Relaxed crystal structures

LaNiAsO (P4/nmm), relaxed in r2SCAN:
{"group": "P4/nmm", "origin": 2, "cell": {"a": 4.108, "c": 8.265}, "sites": [["La", "2c", 0.25, 0.25, 0.3538], ["Ni", "2a", 0.75, 0.25, 0], ["As", "2c", 0.25, 0.25, 0.8665], ["O", "2b", 0.75, 0.25, 0.5]]}

Mn2As2O7 (C2/m), relaxed in r2SCAN:
{"group": "C2/m", "cell": {"a": 6.763, "b": 8.734, "c": 4.815, "beta": 102.79}, "sites": [["Mn", "4g", 0, 0.3072, 0], ["As", "4i", 0.231, 0, 0.4048], ["O", "2c", 0, 0, 0.5], ["O", "4i", 0.3958, 0, 0.7221], ["O", "8j", 0.2342, 0.16, 0.213]]}

LiCo2AsO6 (C2/m), relaxed in r2SCAN:
{"group": "C2/m", "cell": {"a": 4.849, "b": 8.39, "c": 5.117, "beta": 105.42}, "sites": [["Li", "2c", 0, 0, 0.5], ["Co", "4g", 0, 0.1671, 0], ["As", "2b", 0, 0.5, 0], ["O", "4i", 0.2228, 0, 0.1975], ["O", "8j", 0.2203, 0.34, 0.1975]]}

Li2Pd3As2O12 (P2/m), relaxed in r2SCAN:
{"group": "P2/m", "cell": {"a": 5.163, "b": 8.707, "c": 5.273, "beta": 111.98}, "sites": [["Li", "1a", 0, 0, 0], ["Li", "1g", 0.5, 0, 0.5], ["Pd", "2i", 0, 0.3256, 0], ["Pd", "1e", 0.5, 0.5, 0], ["As", "2j", 0.5, 0.1583, 0], ["O", "2m", 0.6986, 0, 0.2229], ["O", "4o", 0.276, 0.1638, 0.1931], ["O", "4o", 0.7372, 0.3224, 0.2014], ["O", "2n", 0.2465, 0.5, 0.2025]]}

Li2Pd3As2O12 (P-1), relaxed in r2SCAN:
{"group": "P-1", "cell": {"a": 5.125, "b": 8.698, "c": 5.222, "alpha": 71.1, "beta": 74.86, "gamma": 89.65}, "sites": [["Li", "2i", 0.8977, 0.9196, 0.3634], ["Pd", "2i", 0.9984, 0.3242, 0.0077], ["Pd", "1e", 0.5, 0.5, 0], ["As", "2i", 0.5029, 0.156, 0.0014], ["O", "2i", 0.568, 0.9546, 0.2201], ["O", "2i", 0.151, 0.1273, 0.2236], ["O", "2i", 0.1482, 0.7916, 0.2], ["O", "2i", 0.6039, 0.2817, 0.2119], ["O", "2i", 0.6081, 0.6409, 0.2014], ["O", "2i", 0.1137, 0.462, 0.2115]]}
